Relaxed structures: Y(0001) on Ta2C(0001) (anti-CdI2 structure)

The metal film is strained to fit the substrate, and the learned potential PET-MAD placed it. DFT then relaxed the substrate's upper half and the film's two nearest planes, with the rest of the film rigid.

The interface (26 C, 52 Ta and 36 Y atoms), relaxed in r2SCAN+rVV10:
114
Lattice="3.1028 -10.7485 0 10.8599 -2.6871 0 0 0 29.7257" pbc="T T F"
Ta 12.413 -12.541 5.5
Ta 4.656 -9.853 5.5
Ta 7.758 -9.854 5.5
Ta 10.861 -9.854 5.5
Ta 3.104 -7.166 5.5
Ta 6.207 -7.166 5.5
Ta 9.31 -7.166 5.5
Ta 1.553 -4.479 5.5
Ta 4.656 -4.479 5.5
Ta 7.758 -4.479 5.5
Ta 10.861 -4.479 5.5
Ta 3.104 -1.792 5.5
Ta 6.207 -1.792 5.5
C 6.206 -10.749 6.71
C 9.309 -10.749 6.71
C 12.412 -10.749 6.71
C 4.655 -8.062 6.71
C 7.758 -8.062 6.71
C 10.861 -8.062 6.71
C 3.103 -5.375 6.71
C 6.206 -5.375 6.71
C 9.309 -5.375 6.71
C 1.552 -2.687 6.71
C 4.655 -2.688 6.71
C 7.758 -2.688 6.71
C 0.001 0 6.71
Ta 7.757 -11.644 7.956
Ta 10.86 -11.644 7.956
Ta 3.103 -8.957 7.956
Ta 6.206 -8.957 7.956
Ta 9.309 -8.957 7.956
Ta 12.411 -8.957 7.956
Ta 4.654 -6.27 7.956
Ta 7.757 -6.27 7.956
Ta 10.86 -6.27 7.956
Ta 3.103 -3.583 7.956
Ta 6.206 -3.583 7.956
Ta 9.309 -3.583 7.956
Ta 1.551 -0.896 7.956
Ta 12.426 -12.537 10.415
Ta 4.651 -9.854 10.435
Ta 7.742 -9.851 10.399
Ta 10.866 -9.842 10.397
Ta 3.112 -7.159 10.444
Ta 6.195 -7.163 10.446
Ta 9.299 -7.155 10.418
Ta 1.551 -4.476 10.432
Ta 4.656 -4.492 10.442
Ta 7.76 -4.482 10.431
Ta 10.86 -4.48 10.427
Ta 3.097 -1.804 10.416
Ta 6.21 -1.804 10.395
C 6.207 -10.772 11.647
C 9.305 -10.75 11.609
C 10.836 -8.052 11.643
C 4.672 -2.711 11.649
C 7.777 -2.673 11.64
C 3.115 -10.742 11.662
C 12.419 -10.722 11.651
C 4.654 -8.056 11.7
C 7.728 -8.066 11.655
C 3.106 -5.379 11.695
C 6.202 -5.377 11.696
C 9.299 -5.367 11.661
C 1.55 -2.701 11.66
Ta 7.785 -11.679 12.827
Ta 10.867 -11.603 12.825
Ta 9.264 -8.972 12.829
Ta 6.186 -9.018 12.91
Ta 3.085 -8.932 12.922
Ta 12.366 -8.913 12.899
Ta 7.749 -6.292 12.924
Ta 10.834 -6.271 12.909
Ta 3.132 -3.585 12.916
Ta 6.269 -3.569 12.895
Ta 9.325 -3.556 12.899
Ta 1.56 -0.922 12.907
Ta 4.656 -6.267 12.987
Y 10.961 -12.226 15.707
Y 7.215 -11.325 15.698
Y 3.714 -10.412 15.661
Y 9.859 -8.531 15.686
Y 6.246 -7.591 15.658
Y 2.721 -6.899 15.656
Y 8.821 -4.996 15.654
Y 5.083 -4.202 15.655
Y 1.552 -3.274 15.655
Y 12.964 -11.634 18.571
Y 9.338 -10.712 18.557
Y 5.74 -9.812 18.561
Y 11.915 -8.054 18.554
Y 8.32 -7.112 18.574
Y 4.681 -6.233 18.587
Y 10.891 -4.445 18.609
Y 7.256 -3.534 18.558
Y 3.629 -2.648 18.572
Y 10.887 -12.209 21.39
Y 7.267 -11.313 21.39
Y 3.647 -10.417 21.39
Y 9.853 -8.626 21.39
Y 6.233 -7.73 21.39
Y 2.613 -6.834 21.39
Y 8.819 -5.043 21.39
Y 5.199 -4.147 21.39
Y 1.579 -3.251 21.39
Y 12.956 -11.611 24.232
Y 9.336 -10.716 24.232
Y 5.716 -9.82 24.232
Y 11.922 -8.029 24.232
Y 8.302 -7.133 24.232
Y 4.682 -6.237 24.232
Y 10.887 -4.446 24.232
Y 7.267 -3.55 24.232
Y 3.647 -2.654 24.232

The substrate's slab alone (26 C and 52 Ta atoms), relaxed in r2SCAN+rVV10:
78
Lattice="3.1028 -10.7485 0 10.8599 -2.6871 0 0 0 29.7257" pbc="T T F"
Ta 12.413 -12.541 5.5
Ta 4.656 -9.853 5.5
Ta 7.758 -9.854 5.5
Ta 10.861 -9.854 5.5
Ta 3.104 -7.166 5.5
Ta 6.207 -7.166 5.5
Ta 9.31 -7.166 5.5
Ta 1.553 -4.479 5.5
Ta 4.656 -4.479 5.5
Ta 7.758 -4.479 5.5
Ta 10.861 -4.479 5.5
Ta 3.104 -1.792 5.5
Ta 6.207 -1.792 5.5
C 6.206 -10.749 6.71
C 9.309 -10.749 6.71
C 12.412 -10.749 6.71
C 4.655 -8.062 6.71
C 7.758 -8.062 6.71
C 10.861 -8.062 6.71
C 3.103 -5.375 6.71
C 6.206 -5.375 6.71
C 9.309 -5.375 6.71
C 1.552 -2.687 6.71
C 4.655 -2.688 6.71
C 7.758 -2.688 6.71
C 0.001 0 6.71
Ta 7.757 -11.644 7.956
Ta 10.86 -11.644 7.956
Ta 3.103 -8.957 7.956
Ta 6.206 -8.957 7.956
Ta 9.309 -8.957 7.956
Ta 12.411 -8.957 7.956
Ta 4.654 -6.27 7.956
Ta 7.757 -6.27 7.956
Ta 10.86 -6.27 7.956
Ta 3.103 -3.583 7.956
Ta 6.206 -3.583 7.956
Ta 9.309 -3.583 7.956
Ta 1.551 -0.896 7.956
Ta 12.413 -12.539 10.43
Ta 4.656 -9.852 10.43
Ta 7.759 -9.852 10.43
Ta 10.861 -9.852 10.43
Ta 3.104 -7.165 10.43
Ta 6.207 -7.165 10.43
Ta 9.31 -7.165 10.43
Ta 1.553 -4.478 10.43
Ta 4.656 -4.478 10.43
Ta 7.759 -4.478 10.43
Ta 10.861 -4.478 10.43
Ta 3.104 -1.791 10.43
Ta 6.207 -1.791 10.43
C 3.104 -10.748 11.673
C 6.207 -10.748 11.673
C 9.31 -10.748 11.673
C 12.413 -10.748 11.673
C 4.656 -8.061 11.673
C 7.758 -8.061 11.673
C 10.861 -8.061 11.673
C 3.104 -5.373 11.673
C 6.207 -5.373 11.673
C 9.31 -5.373 11.673
C 1.553 -2.686 11.673
C 4.656 -2.686 11.673
C 7.758 -2.686 11.673
Ta 7.758 -11.643 12.883
Ta 10.861 -11.643 12.883
Ta 3.104 -8.956 12.883
Ta 6.207 -8.956 12.883
Ta 9.31 -8.956 12.883
Ta 12.413 -8.956 12.883
Ta 4.656 -6.269 12.883
Ta 7.758 -6.269 12.883
Ta 10.861 -6.269 12.883
Ta 3.104 -3.582 12.883
Ta 6.207 -3.582 12.883
Ta 9.31 -3.582 12.883
Ta 1.553 -0.895 12.883

The strained film alone (36 Y atoms), relaxed in r2SCAN+rVV10:
36
Lattice="3.1028 -10.7485 0 10.8599 -2.6871 0 0 0 29.7257" pbc="T T F"
Y 10.895 -12.204 15.191
Y 7.275 -11.308 15.191
Y 3.655 -10.412 15.191
Y 9.861 -8.621 15.191
Y 6.241 -7.725 15.191
Y 2.621 -6.83 15.191
Y 8.827 -5.038 15.191
Y 5.207 -4.143 15.191
Y 1.587 -3.247 15.191
Y 12.964 -11.6 17.901
Y 9.344 -10.704 17.901
Y 5.724 -9.809 17.901
Y 11.93 -8.017 17.901
Y 8.31 -7.122 17.901
Y 4.69 -6.226 17.901
Y 10.896 -4.435 17.901
Y 7.276 -3.539 17.901
Y 3.656 -2.643 17.901
Y 10.894 -12.196 20.754
Y 7.274 -11.3 20.754
Y 3.655 -10.405 20.754
Y 9.86 -8.613 20.754
Y 6.24 -7.718 20.754
Y 2.62 -6.822 20.754
Y 8.826 -5.031 20.754
Y 5.206 -4.135 20.754
Y 1.586 -3.239 20.754
Y 12.963 -11.599 23.596
Y 9.343 -10.703 23.596
Y 5.723 -9.807 23.596
Y 11.929 -8.016 23.596
Y 8.309 -7.12 23.596
Y 4.689 -6.225 23.596
Y 10.894 -4.433 23.596
Y 7.274 -3.538 23.596
Y 3.654 -2.642 23.596
